Relaxed structures: In0.1875Al0.8125As0.5625Sb0.4375/In0.875Al0.125P0.75Sb0.25 on InAs(001)

Each layer is strained to the substrate's lattice, and an alloy is one quasirandom cell.

Bulk In0.1875Al0.8125As0.5625Sb0.4375, strained in its (001) plane (13 Al, 9 As, 3 In and 7 Sb atoms), relaxed in r2SCAN+rVV10:
32
Lattice="8.6069 0 0 0 8.6069 0 0 0 11.6167" pbc="T T T"
In 8.513 8.583 0.624
Al 4.43 0.113 0.731
Al 8.578 4.297 0.74
Al 4.329 4.21 0.838
As 2.13 4.26 2.081
As 6.474 4.29 2.125
Sb 2.212 0.037 2.201
As 6.404 0.035 2.23
Al 6.431 6.422 3.438
Al 6.532 2.218 3.55
Al 2.175 6.3 3.502
Al 2.051 2.308 3.618
As 8.579 2.325 4.971
Sb 8.582 6.337 4.963
Sb 4.308 2.214 5.074
Sb 4.329 6.388 5.055
In 8.587 0.117 6.398
Al 4.322 8.596 6.523
Al 8.572 4.221 6.585
Al 4.327 4.307 6.705
As 2.121 4.351 7.937
As 6.477 4.261 8.017
Sb 6.418 0.024 8.134
Sb 2.188 8.536 8.055
Al 6.549 6.292 9.448
Al 2.051 6.297 9.469
In 2.179 2.265 9.571
Al 6.449 2.301 9.552
As 8.502 2.289 10.927
As 8.589 6.289 10.855
Sb 4.318 6.406 10.938
As 4.429 2.217 11.013

A superlattice of the two layers (23 Al, 13 As, 25 In, 17 P and 18 Sb atoms), relaxed in r2SCAN:
96
Lattice="8.6069 0 0 0 8.6069 0 0 0 35.0694" pbc="T T T"
In 8.596 0.006 0.649
Al 0.056 4.316 0.684
Al 4.284 4.427 0.836
Al 4.385 8.465 0.829
As 6.501 4.311 2.033
As 2.134 4.321 2.12
As 6.437 0.005 2.204
Sb 2.21 8.605 2.316
Al 6.484 6.401 3.416
Al 6.519 2.23 3.479
Al 2.081 2.334 3.61
Al 2.141 6.288 3.6
As 8.573 2.338 4.915
Sb 8.557 6.33 5.025
Sb 4.366 6.38 5.036
Sb 4.332 2.22 5.054
In 8.581 0.15 6.377
Al 4.338 8.594 6.494
Al 8.567 4.194 6.579
Al 4.342 4.306 6.688
As 2.126 4.335 7.909
As 6.482 4.244 7.997
Sb 2.195 8.532 8.018
Sb 6.418 0.026 8.113
Al 2.05 6.287 9.432
Al 6.555 6.281 9.403
In 2.179 2.255 9.547
Al 6.451 2.296 9.524
As 8.582 6.283 10.813
As 8.493 2.279 10.898
Sb 4.328 6.386 10.887
As 4.441 2.224 10.969
In 8.492 8.571 12.209
Al 4.446 0.109 12.256
Al 8.56 4.293 12.314
Al 4.344 4.201 12.425
As 2.119 4.243 13.617
Sb 2.24 0.032 13.697
As 6.367 0.02 13.805
As 6.479 4.282 13.751
Al 2.203 6.306 14.977
Al 2.043 2.274 15.127
Al 6.391 6.434 15.058
Al 6.529 2.176 15.153
Sb 0.033 6.457 16.425
As 0.011 2.17 16.513
Sb 4.255 2.271 16.614
Sb 4.25 6.337 16.643
In 0.143 0.054 18.099
In 0.078 4.272 18.112
In 4.126 0.019 18.243
Al 4.132 4.287 18.313
P 2.153 4.313 19.64
Sb 6.392 4.319 19.7
Sb 6.49 8.596 19.713
P 2.081 0.006 19.767
In 2.049 2.204 21.134
In 2.118 6.418 21.186
In 6.634 2.158 21.384
In 6.462 6.457 21.458
P 4.222 6.425 22.73
P 0.098 2.202 22.824
Sb 4.274 2.18 22.795
P 0.062 6.439 22.768
In 0.114 8.601 24.18
In 0.011 4.351 24.285
In 4.162 8.454 24.254
In 4.304 4.458 24.369
P 2.137 4.331 25.71
P 2.129 8.591 25.742
P 6.473 4.441 25.802
Sb 6.45 8.506 25.824
In 2.159 2.175 27.096
In 2.141 6.442 27.125
In 6.425 2.31 27.265
Al 6.446 6.301 27.299
P 8.555 6.421 28.469
P 0.055 2.174 28.565
P 4.22 2.268 28.639
P 4.328 6.338 28.554
In 0.156 4.345 29.944
Al 4.123 4.325 29.895
In 0.092 8.557 29.888
In 4.206 8.59 29.944
Sb 6.349 4.34 31.326
P 2.265 4.355 31.391
P 2.128 8.562 31.447
Sb 6.482 8.58 31.532
In 2.105 2.173 32.794
In 2.195 6.439 32.958
In 6.591 2.244 33.062
In 6.43 6.371 33.186
P 0.103 2.293 34.431
P 0.059 6.33 34.446
Sb 4.275 2.145 34.547
P 4.271 6.443 34.597
